Relaxed structures: Pnma NdRhO3(011) on P42/mnm MgF2(100)

1 cell of NdRhO3(011) on 4 of MgF2(100), with [100] along [001]; the film is strained by +4.0% and −2.7% in the plane and −1.2% along its normal. The learned potential PET-MAD placed the film on the substrate, for up to three pairs of terminations. DFT then relaxed up to 6 Å on each side of the interface, with the rest of the substrate held and the rest of the film rigid, and the same atoms of each slab alone.

The interface (64 F, 32 Mg, 20 Nd, 60 O and 20 Rh atoms), relaxed in r2SCAN+rVV10:
196
Lattice="6.0533 0 0 0 9.1727 0 0 0 53.76" pbc="T T F"
F 3.026 1.638 6.752
F 6.052 1.638 6.752
F 3.026 6.224 6.752
F 6.052 6.224 6.752
Mg 1.513 2.237 7.734
Mg 4.539 2.237 7.734
Mg 1.513 6.823 7.734
Mg 4.539 6.823 7.734
F 0 3.308 8.581
F 3.026 3.308 8.581
F 0 7.894 8.581
F 3.026 7.894 8.581
F 1.513 0.953 9.194
F 4.539 0.953 9.194
F 1.513 5.539 9.194
F 4.539 5.539 9.194
Mg 3.026 0.003 10.072
Mg 6.052 0.003 10.072
Mg 3.026 4.589 10.072
Mg 6.052 4.589 10.072
F 1.513 3.659 10.96
F 4.54 3.659 10.96
F 1.513 8.246 10.96
F 4.54 8.246 10.96
F 0 1.375 11.481
F 3.027 1.375 11.481
F 0 5.961 11.481
F 3.027 5.961 11.481
Mg 1.513 2.293 12.382
Mg 4.54 2.293 12.382
Mg 1.513 6.88 12.382
Mg 4.54 6.88 12.382
F 0 3.198 13.287
F 3.027 3.198 13.287
F 0 7.784 13.287
F 3.027 7.784 13.287
F 1.513 0.905 13.77
F 4.54 0.905 13.77
F 1.513 5.491 13.77
F 4.54 5.491 13.77
Mg 0 0 14.675
Mg 3.027 0 14.675
Mg 0 4.586 14.675
Mg 3.027 4.586 14.675
F 1.513 3.682 15.58
F 4.54 3.682 15.58
F 1.513 8.268 15.58
F 4.54 8.268 15.58
F 0 1.388 16.063
F 3.027 1.388 16.063
F 0 5.975 16.063
F 3.027 5.975 16.063
Mg 1.513 2.293 16.968
Mg 4.54 2.293 16.968
Mg 1.513 6.88 16.968
Mg 4.54 6.88 16.968
F 0 3.198 17.873
F 3.027 3.198 17.873
F 0 7.784 17.873
F 3.027 7.784 17.873
F 1.513 0.905 18.356
F 4.54 0.905 18.356
F 1.513 5.491 18.356
F 4.54 5.491 18.356
Mg 0 0 19.261
Mg 3.027 0 19.261
Mg 0 4.586 19.261
Mg 3.027 4.586 19.261
F 4.517 3.627 20.144
F 1.536 3.655 20.144
F 1.478 8.245 20.142
F 4.554 8.225 20.154
F 0.022 1.341 20.692
F 2.972 5.956 20.683
F 3.042 1.321 20.756
F 6.02 5.906 20.78
Mg 4.573 2.235 21.599
Mg 1.548 2.339 21.575
Mg 4.463 6.851 21.627
Mg 1.443 6.951 21.608
F 6.041 3.305 22.254
F 2.976 7.957 22.264
F 3.146 3.175 22.601
F 5.899 7.783 22.629
F 1.432 1.218 23.103
F 4.459 5.49 23.113
F 1.61 5.755 23.11
F 4.554 0.984 23.254
Mg 0.115 4.694 23.486
Mg 2.855 0.109 23.598
Mg 3.222 4.072 24.432
F 1.365 3.645 24.495
Mg 5.632 8.873 24.512
F 1.468 8.451 24.59
F 3.871 8.105 24.761
F 5.112 3.749 24.941
O 3.605 5.477 25.941
Rh 5.53 5.705 25.9
O 5.995 7.508 26.186
O 5.105 0.86 26.274
O 2.897 2.886 26.273
Nd 2.377 7.43 26.542
Nd 0.571 2.628 26.559
O 1.653 0.508 27.041
O 1.123 5.218 27.031
Rh 2.894 4.385 27.516
Rh 5.995 8.858 27.625
O 4.889 3.573 28.104
O 4.073 8.088 28.084
Nd 3.496 1.43 28.207
Nd 5.511 5.999 28.712
O 1.823 3.091 28.764
O 1.141 7.637 28.846
O 5.734 1.027 29.083
O 3.187 5.658 29.112
Rh 6.026 2.9 29.723
Rh 2.976 7.543 29.743
O 2.752 0.316 30.294
O 0.266 4.769 30.43
O 4.834 7.367 30.742
O 4.232 2.771 30.774
Nd 0.494 9.055 30.94
Nd 2.537 4.41 30.95
O 1.169 2.312 31.353
O 1.836 6.902 31.353
Rh 3.017 1.515 31.918
Rh 6.044 6.101 31.919
O 4.873 0.72 32.482
O 4.189 5.306 32.483
Nd 5.563 3.169 32.871
Nd 3.497 7.755 32.872
O 1.823 0.308 33.112
O 1.186 4.892 33.11
O 3.301 2.752 33.488
O 5.756 7.337 33.49
Rh 6.043 0.04 34.091
Rh 3.019 4.629 34.093
O 0.271 1.921 34.696
O 2.736 6.508 34.697
O 4.848 4.364 35.08
O 4.212 8.953 35.078
Nd 2.534 1.504 35.31
Nd 0.473 6.091 35.308
O 1.836 3.957 35.704
O 1.169 8.539 35.704
Rh 6.044 3.156 36.27
Rh 3.017 7.742 36.269
O 4.189 2.362 36.834
O 4.873 6.947 36.833
Nd 5.563 0.225 37.222
Nd 3.497 4.81 37.223
O 1.186 1.947 37.461
O 1.823 6.536 37.463
O 5.756 4.392 37.84
O 3.301 8.98 37.839
Rh 3.019 1.684 38.444
Rh 6.043 6.268 38.442
O 2.736 3.564 39.048
O 0.271 8.149 39.047
O 4.848 1.419 39.431
O 4.212 6.008 39.429
Nd 0.473 3.146 39.659
Nd 2.534 7.732 39.66
O 1.836 1.012 40.054
O 1.169 5.595 40.055
Rh 6.044 0.212 40.621
Rh 3.017 4.798 40.62
O 4.873 4.003 41.184
O 4.189 8.589 41.184
Nd 3.497 1.865 41.574
Nd 5.563 6.452 41.573
O 1.827 3.577 41.831
O 1.166 8.166 41.826
O 3.249 6.129 42.112
O 5.79 1.432 42.221
Rh 6.035 3.366 42.82
Rh 2.978 8.001 42.843
O 2.718 0.718 43.474
O 0.184 5.231 43.497
O 4.286 3.247 43.877
Nd 2.555 4.912 43.925
O 4.755 7.698 43.867
Nd 0.396 0.242 44.295
O 1.105 2.832 44.466
O 1.845 7.305 44.485
Rh 2.992 1.98 45.027
Rh 5.929 6.47 45.129
O 4.663 1.177 45.699
O 4.181 5.571 45.732
Nd 5.517 3.404 46.033
O 1.908 0.777 46.111
Nd 3.494 8.231 46.119
O 5.736 7.966 46.323
O 0.814 5.498 46.602
O 3.213 3.19 46.659
Rh 2.557 4.956 46.8

The strained slab of Pnma NdRhO3(011) alone (20 Nd, 60 O and 20 Rh atoms), relaxed in r2SCAN+rVV10:
100
Lattice="6.0533 0 0 0 9.1727 0 0 0 34.56" pbc="T T F"
Rh 5.532 5.853 6.899
O 3.767 5.312 6.991
O 0.039 7.62 6.982
O 2.716 2.82 7.289
O 4.917 0.863 7.497
Nd 0.489 2.509 7.663
Nd 2.367 7.327 7.745
O 1.63 0.411 7.963
O 1.088 5.226 7.953
Rh 2.875 4.328 8.481
Rh 5.965 8.793 8.578
O 4.823 3.53 9.106
O 4.092 7.977 9.109
Nd 3.431 1.38 9.257
O 1.722 3.054 9.731
Nd 5.483 5.908 9.749
O 1.159 7.536 9.784
O 5.702 0.92 10.1
O 3.174 5.575 10.125
Rh 5.969 2.821 10.747
Rh 2.962 7.461 10.773
O 2.711 0.236 11.314
O 0.226 4.681 11.462
O 4.176 2.698 11.776
O 4.81 7.301 11.755
Nd 2.497 4.349 11.977
Nd 0.459 8.991 11.97
O 1.127 2.247 12.371
O 1.794 6.837 12.371
Rh 2.975 1.45 12.936
Rh 6.002 6.036 12.937
O 4.83 0.655 13.5
O 4.146 5.241 13.501
Nd 5.521 3.104 13.89
Nd 3.454 7.69 13.89
O 1.781 0.243 14.13
O 1.143 4.827 14.129
O 3.259 2.687 14.507
O 5.713 7.272 14.508
Rh 2.977 4.564 15.111
Rh 6 9.148 15.11
O 0.229 1.856 15.715
O 2.694 6.443 15.715
O 4.806 4.298 16.099
O 4.169 8.888 16.096
Nd 2.491 1.439 16.328
Nd 0.431 6.026 16.327
O 1.794 3.892 16.722
O 1.127 8.474 16.722
Rh 6.002 3.091 17.288
Rh 2.975 7.678 17.287
O 4.146 2.297 17.852
O 4.83 6.882 17.851
Nd 5.521 0.159 18.24
Nd 3.454 4.745 18.241
O 1.143 1.882 18.48
O 1.781 6.471 18.481
O 5.713 4.327 18.859
O 3.259 8.915 18.858
Rh 2.977 1.619 19.462
Rh 6 6.203 19.461
O 2.694 3.499 20.066
O 0.229 8.084 20.066
O 4.806 1.354 20.449
O 4.169 5.944 20.447
Nd 0.431 3.081 20.678
Nd 2.491 7.667 20.679
O 1.794 0.947 21.073
O 1.127 5.53 21.073
Rh 6.002 0.147 21.639
Rh 2.975 4.733 21.638
O 4.83 3.938 22.202
O 4.146 8.524 22.203
Nd 3.454 1.8 22.592
Nd 5.521 6.387 22.591
O 1.784 3.512 22.849
O 1.124 8.101 22.845
O 3.207 6.064 23.131
O 5.748 1.367 23.24
Rh 5.992 3.301 23.839
Rh 2.936 7.936 23.862
O 2.676 0.653 24.492
O 0.141 5.166 24.516
O 4.244 3.182 24.896
Nd 2.513 4.848 24.944
O 4.713 7.633 24.885
Nd 0.354 0.177 25.314
O 1.063 2.767 25.485
O 1.803 7.24 25.504
Rh 2.95 1.915 26.045
Rh 5.887 6.405 26.148
O 4.621 1.112 26.717
O 4.138 5.506 26.751
O 1.866 0.712 27.129
Nd 5.475 3.339 27.051
Nd 3.451 8.166 27.137
O 5.694 7.901 27.342
O 0.772 5.433 27.62
O 3.171 3.125 27.678
Rh 2.515 4.891 27.819

The interface (64 F, 32 Mg, 20 Nd, 60 O and 20 Rh atoms), relaxed in r2SCAN+rVV10:
196
Lattice="6.0533 0 0 0 9.1727 0 0 0 53.76" pbc="T T F"
F 3.026 1.638 6.658
F 6.052 1.638 6.658
F 3.026 6.224 6.658
F 6.052 6.224 6.658
Mg 1.513 2.237 7.64
Mg 4.539 2.237 7.64
Mg 1.513 6.823 7.64
Mg 4.539 6.823 7.64
F 0 3.308 8.487
F 3.026 3.308 8.487
F 0 7.894 8.487
F 3.026 7.894 8.487
F 1.513 0.953 9.1
F 4.539 0.953 9.1
F 1.513 5.539 9.1
F 4.539 5.539 9.1
Mg 3.026 0.003 9.978
Mg 6.052 0.003 9.978
Mg 3.026 4.589 9.978
Mg 6.052 4.589 9.978
F 1.513 3.659 10.867
F 4.54 3.659 10.867
F 1.513 8.246 10.867
F 4.54 8.246 10.867
F 0 1.375 11.387
F 3.027 1.375 11.387
F 0 5.961 11.387
F 3.027 5.961 11.387
Mg 1.513 2.293 12.288
Mg 4.54 2.293 12.288
Mg 1.513 6.88 12.288
Mg 4.54 6.88 12.288
F 0 3.198 13.193
F 3.027 3.198 13.193
F 0 7.784 13.193
F 3.027 7.784 13.193
F 1.513 0.905 13.676
F 4.54 0.905 13.676
F 1.513 5.491 13.676
F 4.54 5.491 13.676
Mg 0 0 14.581
Mg 3.027 0 14.581
Mg 0 4.586 14.581
Mg 3.027 4.586 14.581
F 1.513 3.682 15.486
F 4.54 3.682 15.486
F 1.513 8.268 15.486
F 4.54 8.268 15.486
F 0 1.388 15.969
F 3.027 1.388 15.969
F 0 5.975 15.969
F 3.027 5.975 15.969
Mg 1.513 2.293 16.874
Mg 4.54 2.293 16.874
Mg 1.513 6.88 16.874
Mg 4.54 6.88 16.874
F 0 3.198 17.779
F 3.027 3.198 17.779
F 0 7.784 17.779
F 3.027 7.784 17.779
F 1.513 0.905 18.263
F 4.54 0.905 18.263
F 1.513 5.491 18.263
F 4.54 5.491 18.263
Mg 0 0 19.167
Mg 3.027 0 19.167
Mg 0 4.586 19.167
Mg 3.027 4.586 19.167
F 1.504 3.638 20.026
F 4.557 3.638 20.045
F 1.531 8.221 20.022
F 4.526 8.232 20.031
F 3.038 1.343 20.621
F 0 5.938 20.6
F 0.005 1.322 20.665
F 3.042 5.911 20.655
Mg 1.523 2.308 21.482
Mg 4.556 2.318 21.523
Mg 1.521 6.885 21.472
Mg 4.541 6.921 21.488
F 3.018 3.342 22.195
F 0.025 7.929 22.154
F 0.048 3.279 22.378
F 2.999 7.86 22.369
F 4.497 1.032 23.044
F 1.491 5.627 23.022
F 4.656 5.65 23.01
F 1.561 1.07 23.065
Mg 3.109 4.653 23.574
Mg 0.008 9.17 23.579
Mg 0.006 4.539 24.012
Mg 2.97 9.099 24.035
F 4.445 3.491 24.381
F 4.649 8.07 24.375
F 1.718 3.704 24.595
F 1.3 8.194 24.596
O 3.328 0.647 25.927
O 0.274 5.497 25.985
O 3.764 5.343 26.07
Rh 2.032 6.082 26.073
Nd 3.052 2.856 26.387
Nd 5.012 8.181 26.673
O 0.539 0.587 26.851
O 5.151 3.043 27.021
O 2.657 7.493 27.218
Rh 5.14 4.943 27.523
Rh 2.274 0.189 27.682
O 2.17 2.144 28.358
O 5.656 6.777 28.352
O 4.22 0.136 28.682
Nd 5.907 1.883 28.843
O 3.546 4.73 28.787
Nd 1.839 6.372 29.111
O 0.521 4.323 29.193
O 1.184 8.858 29.373
Rh 2.358 3.468 29.897
Rh 5.389 8.086 29.898
O 4.211 2.654 30.445
O 3.563 7.255 30.465
Nd 2.856 0.565 30.823
Nd 4.912 5.115 30.817
O 1.161 2.235 31.085
O 0.502 6.82 31.12
O 5.101 0.165 31.459
O 2.646 4.753 31.457
Rh 5.388 2.041 32.06
Rh 2.364 6.63 32.062
O 5.67 3.922 32.666
O 2.081 8.509 32.666
O 3.557 1.782 33.047
O 4.194 6.364 33.049
Nd 1.879 3.505 33.279
Nd 5.872 8.091 33.277
O 0.514 1.368 33.673
O 1.181 5.957 33.673
Rh 2.363 0.571 34.238
Rh 5.389 5.157 34.239
O 3.534 4.362 34.803
O 4.218 8.948 34.802
Nd 4.908 2.225 35.191
Nd 2.842 6.811 35.192
O 0.531 3.948 35.43
O 1.169 8.537 35.432
O 2.646 1.808 35.808
O 5.101 6.393 35.81
Rh 2.364 3.685 36.413
Rh 5.388 8.269 36.411
O 5.67 0.977 37.016
O 2.081 5.564 37.017
O 4.194 3.42 37.4
O 3.557 8.009 37.398
Nd 1.879 0.56 37.63
Nd 5.872 5.147 37.628
O 1.181 3.013 38.024
O 0.514 7.595 38.024
Rh 5.389 2.212 38.59
Rh 2.363 6.798 38.589
O 3.534 1.418 39.154
O 4.218 6.003 39.153
Nd 2.842 3.866 39.543
Nd 4.908 8.453 39.542
O 0.531 1.003 39.781
O 1.169 5.592 39.783
O 5.101 3.448 40.16
O 2.646 8.036 40.159
Rh 2.364 0.74 40.764
Rh 5.388 5.324 40.762
O 2.081 2.62 41.368
O 5.67 7.205 41.367
O 3.557 5.064 41.749
O 4.194 0.475 41.751
Nd 5.854 2.191 42.024
Nd 1.919 6.823 42.051
O 1.196 0.095 42.398
O 0.542 4.682 42.367
Rh 2.377 3.822 42.973
Rh 5.393 8.432 42.98
O 4.194 3.01 43.527
O 3.571 7.583 43.724
Nd 4.906 5.494 43.841
Nd 2.841 0.821 44.16
O 1.256 2.621 44.191
O 0.526 7.202 44.158
O 5.237 0.523 44.571
O 2.621 5.025 44.613
Rh 5.408 2.488 45.175
Rh 2.207 6.932 45.371
O 5.863 4.33 45.713
O 2.063 8.789 46.013
O 3.703 2.183 46.117
Nd 2.044 3.688 46.436
Nd 5.985 8.879 46.561
O 0.496 1.902 46.725
Rh 5.186 5.777 46.791
O 3.552 6.527 46.756
O 0.953 6.393 46.879

The strained slab of Pnma NdRhO3(011) alone (20 Nd, 60 O and 20 Rh atoms), relaxed in r2SCAN+rVV10:
100
Lattice="6.0533 0 0 0 9.1727 0 0 0 34.56" pbc="T T F"
O 4.014 5.271 6.915
O 3.554 0.674 6.986
O 0.591 5.27 7.032
Rh 2.241 5.971 6.988
Nd 3.144 2.861 7.301
Nd 5.094 8.174 7.444
O 0.724 0.423 7.717
O 5.232 2.954 7.88
O 2.861 7.423 8.093
Rh 5.332 4.856 8.428
Rh 2.442 0.113 8.603
O 5.771 6.764 9.143
O 2.295 2.084 9.211
O 4.382 0.035 9.548
O 3.65 4.653 9.621
Nd 6.024 1.776 9.704
Nd 1.949 6.319 9.966
O 0.631 4.253 10.069
O 1.292 8.778 10.275
Rh 2.474 3.393 10.76
Rh 5.51 7.988 10.769
O 4.325 2.565 11.303
O 3.672 7.16 11.332
Nd 2.97 0.471 11.708
Nd 5.017 5.024 11.693
O 1.272 2.148 11.941
O 0.613 6.716 11.993
O 5.21 0.07 12.329
O 2.756 4.658 12.328
Rh 5.497 1.946 12.931
Rh 2.474 6.534 12.932
O 5.779 3.827 13.536
O 2.191 8.414 13.536
O 3.666 1.686 13.917
O 4.303 6.269 13.92
Nd 1.988 3.41 14.149
Nd 5.981 7.996 14.148
O 0.624 1.272 14.543
O 1.291 5.862 14.543
Rh 2.472 0.475 15.108
Rh 5.499 5.062 15.109
O 3.643 4.267 15.673
O 4.327 8.853 15.672
Nd 5.018 2.13 16.061
Nd 2.951 6.716 16.062
O 0.64 3.853 16.301
O 1.278 8.442 16.302
O 2.756 1.713 16.678
O 5.21 6.297 16.68
Rh 2.474 3.59 17.283
Rh 5.497 8.174 17.282
O 5.779 0.882 17.887
O 2.191 5.469 17.887
O 4.303 3.324 18.27
O 3.666 7.914 18.268
Nd 1.988 0.465 18.5
Nd 5.981 5.051 18.499
O 1.291 2.917 18.894
O 0.624 7.5 18.894
Rh 5.499 2.117 19.46
Rh 2.472 6.703 19.459
O 3.643 1.322 20.024
O 4.327 5.908 20.023
Nd 2.951 3.771 20.413
Nd 5.018 8.358 20.412
O 0.64 0.908 20.652
O 1.278 5.497 20.653
O 5.21 3.353 21.031
O 2.756 7.941 21.029
Rh 2.474 0.645 21.634
Rh 5.497 5.229 21.633
O 2.191 2.524 22.238
O 5.779 7.11 22.238
O 4.303 0.379 22.621
O 3.666 4.969 22.619
Nd 5.963 2.096 22.895
Nd 2.029 6.728 22.922
O 0.652 4.587 23.238
O 1.305 -0.001 23.269
Rh 2.486 3.727 23.843
Rh 5.502 8.337 23.851
O 4.303 2.915 24.398
O 3.68 7.488 24.594
Nd 5.015 5.399 24.711
Nd 2.95 0.726 25.031
O 0.635 7.106 25.028
O 1.366 2.526 25.061
O 5.347 0.428 25.442
O 2.73 4.93 25.483
Rh 5.518 2.393 26.045
Rh 2.316 6.837 26.242
O 5.972 4.235 26.584
O 2.172 8.693 26.883
O 3.812 2.088 26.988
Nd 2.154 3.592 27.307
Nd 0.041 8.783 27.431
O 0.606 1.807 27.596
O 3.661 6.432 27.627
Rh 5.296 5.681 27.662
O 1.063 6.298 27.749

The interface (64 F, 32 Mg, 20 Nd, 60 O and 20 Rh atoms), relaxed in r2SCAN+rVV10:
196
Lattice="6.0533 0 0 0 9.1727 0 0 0 56" pbc="T T F"
F 3.026 1.638 6.896
F 6.052 1.638 6.896
F 3.026 6.224 6.896
F 6.052 6.224 6.896
Mg 1.513 2.237 7.878
Mg 4.539 2.237 7.878
Mg 1.513 6.823 7.878
Mg 4.539 6.823 7.878
F 0 3.308 8.725
F 3.026 3.308 8.725
F 0 7.894 8.725
F 3.026 7.894 8.725
F 1.513 0.953 9.337
F 4.539 0.953 9.337
F 1.513 5.539 9.337
F 4.539 5.539 9.337
Mg 3.026 0.003 10.215
Mg 6.052 0.003 10.215
Mg 3.026 4.589 10.215
Mg 6.052 4.589 10.215
F 1.513 3.659 11.104
F 4.54 3.659 11.104
F 1.513 8.246 11.104
F 4.54 8.246 11.104
F 0 1.375 11.625
F 3.027 1.375 11.625
F 0 5.961 11.625
F 3.027 5.961 11.625
Mg 1.513 2.293 12.525
Mg 4.54 2.293 12.525
Mg 1.513 6.88 12.525
Mg 4.54 6.88 12.525
F 0 3.198 13.43
F 3.027 3.198 13.43
F 0 7.784 13.43
F 3.027 7.784 13.43
F 1.513 0.905 13.914
F 4.54 0.905 13.914
F 1.513 5.491 13.914
F 4.54 5.491 13.914
Mg 0 0 14.818
Mg 3.027 0 14.818
Mg 0 4.586 14.818
Mg 3.027 4.586 14.818
F 1.513 3.682 15.723
F 4.54 3.682 15.723
F 1.513 8.268 15.723
F 4.54 8.268 15.723
F 0 1.388 16.207
F 3.027 1.388 16.207
F 0 5.975 16.207
F 3.027 5.975 16.207
Mg 1.513 2.293 17.112
Mg 4.54 2.293 17.112
Mg 1.513 6.88 17.112
Mg 4.54 6.88 17.112
F 0 3.198 18.016
F 3.027 3.198 18.016
F 0 7.784 18.016
F 3.027 7.784 18.016
F 1.513 0.905 18.5
F 4.54 0.905 18.5
F 1.513 5.491 18.5
F 4.54 5.491 18.5
Mg 0 0 19.405
Mg 3.027 0 19.405
Mg 0 4.586 19.405
Mg 3.027 4.586 19.405
F 1.514 3.664 20.309
F 4.538 3.671 20.321
F 1.504 8.254 20.294
F 4.544 8.259 20.301
F 6.045 5.946 20.844
F 3.021 5.977 20.79
F 3.025 1.361 20.86
F 6.042 1.362 20.872
Mg 1.509 6.877 21.694
Mg 4.523 6.904 21.707
Mg 1.5 2.301 21.75
Mg 4.546 2.327 21.774
F 2.989 7.848 22.546
F 3 3.229 22.621
F 0.03 3.32 22.62
F 0.007 7.811 22.609
F 4.444 5.567 23.124
F 1.615 5.57 23.183
F 1.476 0.996 23.267
F 4.49 1.019 23.253
Mg 6.051 4.825 24
Mg 2.962 9.05 24.039
Mg 3.055 4.518 24.061
Mg 5.981 9.127 24.081
F 4.59 3.625 24.835
F 4.469 8.314 24.882
F 1.622 3.763 25.145
F 1.434 8.456 25.092
O 5.929 5.879 25.649
Rh 5.865 4.074 26.527
O 0.079 2.122 26.956
O 4.072 4.16 27.391
Nd 0.27 7.297 27.384
Nd 2.363 2.365 27.538
O 4.733 8.895 27.542
O 1.618 0.103 27.92
O 1.171 4.469 27.957
Rh 2.946 5.437 28.478
Rh 5.929 0.927 28.564
O 4.772 6.335 28.994
O 4.033 1.78 29.1
Nd 3.349 8.467 29.41
Nd 5.471 3.831 29.493
O 1.645 6.77 29.514
O 1.15 2.224 29.682
O 3.181 4.335 30.127
O 5.633 8.878 30.134
Rh 5.923 6.968 30.639
Rh 2.912 2.429 30.684
O 2.668 0.521 31.307
O 0.164 5.068 31.286
O 4.759 2.573 31.671
O 4.098 7.14 31.67
Nd 0.384 0.889 31.913
Nd 2.394 5.504 31.946
O 1.726 3.018 32.291
O 1.059 7.608 32.291
Rh 5.935 3.818 32.857
Rh 2.908 8.405 32.856
O 4.763 0.027 33.42
O 4.079 4.613 33.421
Nd 3.387 2.164 33.81
Nd 5.453 6.75 33.809
O 1.714 0.439 34.05
O 1.076 5.027 34.048
O 5.646 2.583 34.428
O 3.192 7.167 34.426
Rh 5.933 0.707 35.029
Rh 2.909 5.291 35.031
O 2.627 3.411 35.635
O 0.162 7.998 35.634
O 4.102 0.966 36.016
O 4.739 5.556 36.018
Nd 0.364 3.829 36.246
Nd 2.424 8.415 36.248
O 1.059 1.38 36.642
O 1.726 5.963 36.642
Rh 2.908 2.177 37.207
Rh 5.935 6.763 37.208
O 4.763 2.972 37.771
O 4.079 7.558 37.772
Nd 5.453 0.522 38.16
Nd 3.387 5.109 38.161
O 1.714 3.383 38.401
O 1.076 7.972 38.399
O 3.192 0.939 38.777
O 5.646 5.528 38.778
Rh 5.933 3.652 39.38
Rh 2.909 8.236 39.382
O 0.162 1.771 39.985
O 2.627 6.356 39.986
O 4.102 3.911 40.367
O 4.739 8.501 40.369
Nd 2.424 2.188 40.598
Nd 0.364 6.774 40.597
O 1.059 4.325 40.993
O 1.726 8.908 40.992
Rh 5.935 0.535 41.559
Rh 2.908 5.122 41.558
O 4.079 1.33 42.122
O 4.763 5.917 42.121
Nd 5.453 3.467 42.511
Nd 3.387 8.054 42.512
O 1.064 1.763 42.795
O 1.741 6.339 42.794
O 3.165 3.883 43.14
O 5.698 8.431 43.125
Rh 2.899 1.982 43.806
Rh 5.948 6.522 43.768
O 2.609 0.08 44.381
O 0.198 4.637 44.363
O 4.213 6.748 44.862
Nd 0.259 0.507 45.037
O 4.648 2.262 44.966
Nd 2.518 5.092 45.038
O 1.745 2.615 45.433
O 0.977 7.13 45.394
Rh 5.939 3.584 46.029
Rh 2.832 8.001 45.953
O 4.525 8.877 46.662
O 4.325 4.488 46.769
O 1.613 0.012 46.99
Nd 3.212 1.68 47.073
Nd 5.398 6.706 47.11
O 0.911 4.754 47.281
O 3.028 6.611 47.431
Rh 2.697 4.657 47.968
O 2.996 3.121 48.894

The strained slab of Pnma NdRhO3(011) alone (20 Nd, 60 O and 20 Rh atoms), relaxed in r2SCAN+rVV10:
100
Lattice="6.0533 0 0 0 9.1727 0 0 0 38.4" pbc="T T F"
O 0.154 5.94 7.73
Rh 5.636 4.466 8.599
O 6 2.47 9.055
O 3.839 4.246 9.191
Nd 2.243 2.417 9.505
O 4.673 8.97 9.518
Nd 0.245 7.392 9.556
O 1.536 0.187 9.898
O 1.187 4.574 9.936
Rh 2.882 5.473 10.459
Rh 5.84 1.061 10.556
O 4.743 6.406 11.03
O 3.97 1.899 11.07
Nd 3.321 8.552 11.412
Nd 5.451 3.93 11.467
O 1.648 6.84 11.561
O 1.107 2.324 11.684
O 3.163 4.422 12.121
O 5.609 8.958 12.103
Rh 2.885 2.52 12.681
Rh 5.901 7.049 12.656
O 2.642 0.606 13.298
O 0.143 5.145 13.283
O 4.732 2.657 13.662
O 4.076 7.227 13.671
Nd 0.357 0.974 13.9
Nd 2.374 5.588 13.944
O 1.703 3.105 14.291
O 1.036 7.695 14.291
Rh 5.911 3.905 14.857
Rh 2.884 8.492 14.856
O 4.739 0.114 15.42
O 4.056 4.7 15.421
Nd 3.363 2.251 15.81
Nd 5.43 6.837 15.809
O 1.69 0.525 16.05
O 1.053 5.114 16.048
O 5.622 2.67 16.427
O 3.168 7.254 16.426
Rh 5.91 0.794 17.029
Rh 2.886 5.378 17.031
O 2.603 3.498 17.635
O 0.138 8.085 17.634
O 4.079 1.053 18.016
O 4.715 5.643 18.018
Nd 0.34 3.916 18.246
Nd 2.4 8.502 18.247
O 1.036 1.467 18.642
O 1.703 6.05 18.642
Rh 2.884 2.264 19.207
Rh 5.911 6.85 19.208
O 4.739 3.059 19.771
O 4.056 7.645 19.771
Nd 5.43 0.609 20.16
Nd 3.363 5.196 20.161
O 1.69 3.47 20.401
O 1.053 8.059 20.399
O 3.168 1.026 20.777
O 5.622 5.615 20.778
Rh 5.91 3.739 21.38
Rh 2.886 8.322 21.381
O 0.138 1.858 21.985
O 2.603 6.443 21.986
O 4.079 3.998 22.367
O 4.715 8.588 22.369
Nd 2.4 2.275 22.598
Nd 0.34 6.861 22.597
O 1.036 4.412 22.993
O 1.703 8.995 22.992
Rh 5.911 0.622 23.559
Rh 2.884 5.209 23.558
O 4.056 1.417 24.122
O 4.739 6.004 24.122
Nd 5.43 3.554 24.511
Nd 3.363 8.141 24.512
O 1.041 1.85 24.795
O 1.717 6.426 24.794
O 3.141 3.97 25.14
O 5.674 8.518 25.125
Rh 2.875 2.069 25.806
Rh 5.925 6.609 25.768
O 2.585 0.167 26.381
O 0.174 4.724 26.363
O 4.19 6.835 26.862
Nd 0.235 0.594 27.037
O 4.624 2.349 26.966
Nd 2.495 5.179 27.038
O 1.721 2.702 27.433
O 0.953 7.217 27.394
Rh 5.916 3.671 28.029
Rh 2.809 8.088 27.953
O 4.501 8.964 28.662
O 4.301 4.575 28.769
O 1.59 0.099 28.99
Nd 3.189 1.767 29.073
Nd 5.374 6.793 29.11
O 0.888 4.841 29.281
O 3.005 6.698 29.431
Rh 2.673 4.744 29.968
O 2.972 3.208 30.894
